Relaxed surfaces of Zr6NiGa2 (P-62m)

Miller indices refer to the conventional cell with roughly a = 7.8 Å, c = 3.4 Å. A slab's termination, or an adsorbate's site, needn't be the most stable one. Unless it was free, the lattice is the bulk crystal's, which may come from another functional.

A (11-20) slab (6 Ga, 3 Ni and 18 Zr atoms, net moment 3.2 μB), relaxed in r2SCAN with the first 9 atoms held:
27
Lattice="3.3932 0 0 0 13.5374 0 0 0 25.7727" pbc="T T F"
Zr 1.697 1.707 11.408
Zr 1.697 11.83 11.408
Ni 0 0 12.394
Ga 1.697 4.512 12.394
Ga 1.697 9.025 12.394
Zr 0 6.769 13.133
Zr 0 2.744 13.978
Zr 0 10.794 13.978
Zr 1.697 0 14.365
Zr 1.697 5.069 7.663
Zr 1.697 8.469 7.663
Ni 0 6.769 8.376
Ga 1.697 2.254 8.568
Ga 1.697 11.284 8.568
Zr 0 0 9.152
Zr 0 4.081 10.063
Zr 0 9.457 10.063
Zr 1.697 6.769 10.468
Zr 1.697 5.061 15.314
Zr 1.697 8.476 15.314
Ga 1.697 2.212 16.274
Ni 0 6.769 16.348
Ga 1.697 11.326 16.274
Zr 0 0 16.937
Zr 0 4.025 17.702
Zr 0 9.512 17.702
Zr 1.697 6.769 18.201

A (11-21) slab (10 Ga, 5 Ni and 30 Zr atoms, net moment 4.5 μB), relaxed in r2SCAN with the first 13 atoms held:
45
Lattice="8.5206 0 0 -2.2334 8.2227 0 0 0 26.5296" pbc="T T F"
Ga 6.963 5.392 11.343
Ga 3.378 8.133 11.343
Zr 1.123 1.468 12.636
Ni 2.703 3.535 12.624
Zr 5.507 7.202 13.109
Zr 5.186 3.972 13.259
Zr 2.474 6.046 13.259
Zr 4.156 0.918 13.663
Zr -0.204 4.251 13.663
Ga 6.963 1.677 13.905
Ga -0.206 7.159 13.905
Zr 2.474 3.236 15.198
Ni 4.054 5.302 15.186
Zr 4.722 6.176 7.573
Ni 6.248 8.172 7.643
Zr 2.822 3.691 8.137
Zr 2.513 0.419 8.186
Zr -0.255 2.535 8.186
Ga 5.619 3.635 8.625
Ga 2.035 6.375 8.625
Zr 5.666 0.748 8.672
Zr -0.764 5.664 8.672
Ni 1.323 1.731 10.001
Zr 6.038 7.897 10.04
Zr 4.129 5.4 10.423
Zr 3.795 2.186 10.636
Zr 1.115 4.235 10.636
Zr 6.933 2.465 10.999
Zr 0.562 7.337 10.999
Zr 0.608 0.795 15.732
Zr 6.526 5.762 15.868
Zr 3.85 7.808 15.868
Zr 5.594 2.724 16.223
Zr 1.162 6.112 16.223
Ga 3.407 0.766 16.501
Ga -0.154 3.489 16.501
Zr 3.765 4.924 17.718
Ni 5.363 7.014 17.844
Zr 1.882 2.462 18.238
Zr 7.401 1.289 18.308
Zr -0.696 7.48 18.308
Zr 6.763 4.409 18.631
Zr 2.482 7.683 18.631
Ga 4.672 2.29 18.897
Ga 0.985 5.109 18.897

A (10-10) slab (4 Ga, 2 Ni and 12 Zr atoms, net moment 0.7 μB), relaxed in r2SCAN with the first 8 atoms held:
18
Lattice="3.3932 0 0 0 7.8158 0 0 0 27.9883" pbc="T T F"
Ni 0 0 12.012
Zr 0 3.168 12.012
Zr 1.697 5.845 12.012
Zr 1.697 0.986 13.72
Ga 1.697 3.908 14.269
Zr 0 6.232 14.756
Zr 0 2.324 16.037
Ga 1.697 0 16.525
Ga 1.697 0.084 7.674
Zr 0 2.334 8.114
Zr 0 6.175 9.194
Ga 1.697 3.913 9.787
Zr 1.697 0.981 10.342
Zr 1.697 4.863 17.065
Zr 0 7.014 18.669
Zr 1.697 1.91 18.776
Ni 0 3.885 18.859
Zr 1.697 5.032 20.271

A (0001) slab (8 Ga, 4 Ni and 24 Zr atoms, net moment 3.1 μB), relaxed in r2SCAN with the first 18 atoms held:
36
Lattice="7.8158 0 0 -3.9079 6.7687 0 0 0 26.8762" pbc="T T F"
Zr 1.971 0 10.893
Zr -0.986 1.707 10.893
Ga 3.908 2.256 10.893
Ga 0 4.512 10.893
Zr 2.922 5.062 10.893
Ni 0 0 12.59
Zr 4.648 0 12.59
Zr 1.584 2.744 12.59
Zr -2.324 4.025 12.59
Zr 1.971 0 14.286
Zr -0.986 1.707 14.286
Ga 3.908 2.256 14.286
Ga 0 4.512 14.286
Zr 2.922 5.062 14.286
Ni 0 0 15.983
Zr 4.648 0 15.983
Zr 1.584 2.744 15.983
Zr -2.324 4.025 15.983
Zr 2.124 0 7.59
Zr -1.062 1.84 7.59
Zr 2.846 4.929 7.59
Ga 3.908 2.256 7.696
Ga 0 4.512 7.696
Ni 0 0 8.946
Zr 4.679 0 9.239
Zr 1.569 2.717 9.239
Zr -2.339 4.052 9.239
Zr 1.983 0 17.652
Zr -0.992 1.718 17.652
Zr 2.916 5.051 17.652
Ga 3.908 2.256 17.755
Ga 0 4.512 17.755
Zr 4.8 0 19.192
Zr 1.508 2.612 19.192
Zr -2.4 4.157 19.192
Ni 0 0 19.313

A (21-30) slab (10 Ga, 5 Ni and 30 Zr atoms, net moment 4.6 μB), relaxed in r2SCAN with the first 18 atoms held:
45
Lattice="3.3932 0 0 0 20.6788 0 0 0 28.598" pbc="T T F"
Ga 1.697 2.954 12.202
Zr 0 10.379 12.386
Zr 1.697 16.261 12.617
Ga 1.697 19.202 13.054
Zr 1.697 7.758 13.285
Zr 1.697 12.908 13.262
Zr 0 0.878 13.354
Zr 0 4.99 13.423
Ni 0 14.771 13.907
Ga 1.697 10.339 14.76
Zr 0 17.764 14.944
Zr 1.697 2.967 15.175
Ga 1.697 5.908 15.613
Zr 1.697 15.143 15.843
Zr 1.697 20.293 15.82
Zr 0 8.264 15.913
Zr 0 12.376 15.981
Ni 0 1.477 16.465
Zr 1.697 1.574 7.729
Zr 1.697 18.878 8.307
Ni 0 20.676 8.692
Ga 1.697 16.273 9.719
Zr 0 2.913 9.909
Zr 1.697 8.922 10.232
Ga 1.697 11.856 10.562
Zr 1.697 0.375 10.736
Zr 1.697 5.51 10.701
Zr 0 14.17 10.724
Zr 0 18.334 10.843
Ni 0 7.409 11.26
Ga 1.697 17.705 17.304
Zr 0 4.479 17.498
Zr 1.697 10.359 17.733
Ga 1.697 13.341 18.143
Zr 1.697 1.845 18.364
Zr 1.697 7.018 18.373
Zr 0 15.646 18.36
Zr 0 19.659 18.583
Ni 0 8.882 19.071
Ga 1.697 4.412 19.827
Zr 0 11.829 19.885
Ga 1.697 0.119 20.577
Zr 0 2.396 20.909
Zr 0 6.441 20.911
Zr 1.697 9.233 20.891

A (10-11) slab (8 Ga, 4 Ni and 24 Zr atoms, net moment 2.9 μB), relaxed in r2SCAN with the first 14 atoms held:
36
Lattice="7.8158 0 0 3.9079 7.5716 0 0 0 26.8465" pbc="T T F"
Zr 10.738 6.806 11.298
Ga 7.816 6.315 11.545
Zr 4.648 1.521 12.05
Ni 7.816 1.521 12.05
Ga 3.908 4.298 12.556
Zr 6.83 3.807 12.802
Zr 5.492 6.639 13.28
Zr 1.971 2.281 13.567
Zr 9.4 5.494 13.854
Zr 6.83 0.755 14.332
Ga 3.908 0.264 14.578
Zr 4.648 3.041 15.083
Ni 7.816 3.041 15.083
Ga 3.908 5.819 15.589
Zr 5.87 6.723 7.759
Zr 1.612 2.308 8.053
Zr 2.943 5.244 8.409
Ga 7.889 4.76 8.492
Ni 11.667 7.534 8.945
Zr 8.488 7.528 9.104
Ga 3.96 2.743 9.498
Zr 6.823 2.26 9.683
Zr 5.515 5.113 10.245
Zr 1.945 0.727 10.528
Zr 9.443 3.933 10.762
Zr 6.847 5.301 15.898
Zr 1.655 0.591 16.324
Zr 1.982 3.773 16.569
Zr 9.35 6.963 16.889
Zr 6.794 2.207 17.351
Ga 3.915 1.798 17.684
Zr 4.654 4.608 18.001
Ni 7.8 4.492 18.108
Ga 3.947 7.302 18.481
Zr 6.798 6.803 18.749
Zr 1.465 2.225 18.996

A (20-21) slab (10 Ga, 5 Ni and 30 Zr atoms, net moment 5.5 μB), relaxed in r2SCAN with the first 16 atoms held:
45
Lattice="7.8158 0 0 3.9079 9.5849 0 0 0 26.2365" pbc="T T F"
Zr 4.648 2.402 11.094
Ni 7.816 2.402 11.094
Zr 6.83 4.809 11.084
Zr 10.738 9.581 11.105
Zr 9.4 6.743 11.548
Ga 7.816 9.193 11.494
Zr 1.971 3.604 12.292
Zr 1.584 0.465 13.037
Ga 3.908 7.6 13.091
Zr 6.83 2.398 13.501
Zr 4.648 4.805 13.491
Ni 7.816 4.805 13.491
Zr 6.83 7.212 13.48
Ga 3.908 2.01 13.89
Zr 9.4 9.145 13.944
Zr 9.787 6.006 14.689
Zr 5.811 8.453 7.714
Ga 3.905 2.908 8.385
Zr 5.434 5.352 8.403
Zr 6.795 2.446 8.764
Zr 2.97 7.212 8.761
Ni 11.65 9.575 8.753
Zr 4.674 0.069 8.869
Ga 7.852 6.807 9.001
Zr 9.421 4.393 9.28
Zr 1.976 1.216 9.834
Zr 5.525 7.61 10.585
Ga 3.9 5.227 10.752
Ga 7.792 0.448 15.471
Zr 1.599 2.898 15.483
Zr 2.926 0.047 15.895
Ni 7.838 7.236 15.917
Zr 4.65 7.256 15.898
Zr 6.853 4.831 15.959
Ga 3.922 4.397 16.229
Zr 5.5 1.998 16.439
Zr 9.803 8.395 17.043
Zr 9.464 5.235 17.709
Ga 7.852 2.829 17.918
Zr 0.789 0.007 18.112
Ni 3.838 0.064 18.152
Zr 2.927 2.406 18.224
Zr 6.723 7.176 18.224
Zr 5.423 4.352 18.582
Ga 3.891 6.775 18.615

A (21-31) slab (12 Ga, 6 Ni and 36 Zr atoms, net moment 1.9 μB), relaxed in r2SCAN with the first 18 atoms held:
54
Lattice="8.5206 0 0 -0.8821 10.3133 0 0 0 26.4835" pbc="T T F"
Zr 4.156 6.022 11.586
Zr 0.571 8.037 11.64
Ga 3.378 8.833 11.687
Ni 1.351 2.348 12.027
Zr 1.123 4.939 12.018
Ga 6.963 6.178 12.367
Zr 3.835 2.93 12.533
Zr 8.292 0.35 12.551
Zr 6.966 3.3 12.855
Zr 5.507 8.37 13.628
Zr 2.804 0.072 13.683
Ga 5.612 0.868 13.729
Ni 2.703 4.697 14.07
Zr 2.474 7.287 14.061
Ga -0.206 8.526 14.41
Zr 1.123 2.698 14.594
Zr 5.186 5.279 14.576
Zr -0.204 5.649 14.898
Zr 1.512 1.548 7.683
Zr 6.474 3.402 7.787
Ga 0.813 4.34 7.938
Zr 6.948 0.374 8.005
Ni 6.232 7.952 8.136
Ga 4.311 1.46 8.224
Zr 4.666 5.949 8.457
Zr 0.282 8.562 8.514
Zr 3.459 8.957 8.905
Ga 1.973 6.394 9.505
Zr 2.89 3.542 9.617
Zr 7.59 5.743 9.609
Ni 7.621 10.266 9.95
Zr 8.293 2.559 9.996
Zr 2.456 0.522 10.435
Ga 5.612 3.851 10.385
Zr 6.031 8.303 10.51
Zr 5.596 0.943 10.775
Zr 7.755 0.412 15.674
Zr 4.206 2.449 15.763
Ga 7.019 3.215 15.797
Zr 3.836 9.64 16.106
Ni 4.066 7.029 16.154
Ga 2.005 0.589 16.377
Zr 6.585 7.643 16.71
Zr 2.482 5.065 16.758
Zr 1.178 8.075 16.939
Zr 5.508 4.738 17.627
Zr 0.622 2.666 17.747
Ga -0.244 5.432 17.771
Zr 6.083 1.618 18.088
Ni 5.326 9.428 18.17
Ga 3.439 2.942 18.501
Zr -0.685 9.95 18.541
Zr 3.746 7.445 18.554
Zr 3.383 0.096 18.722
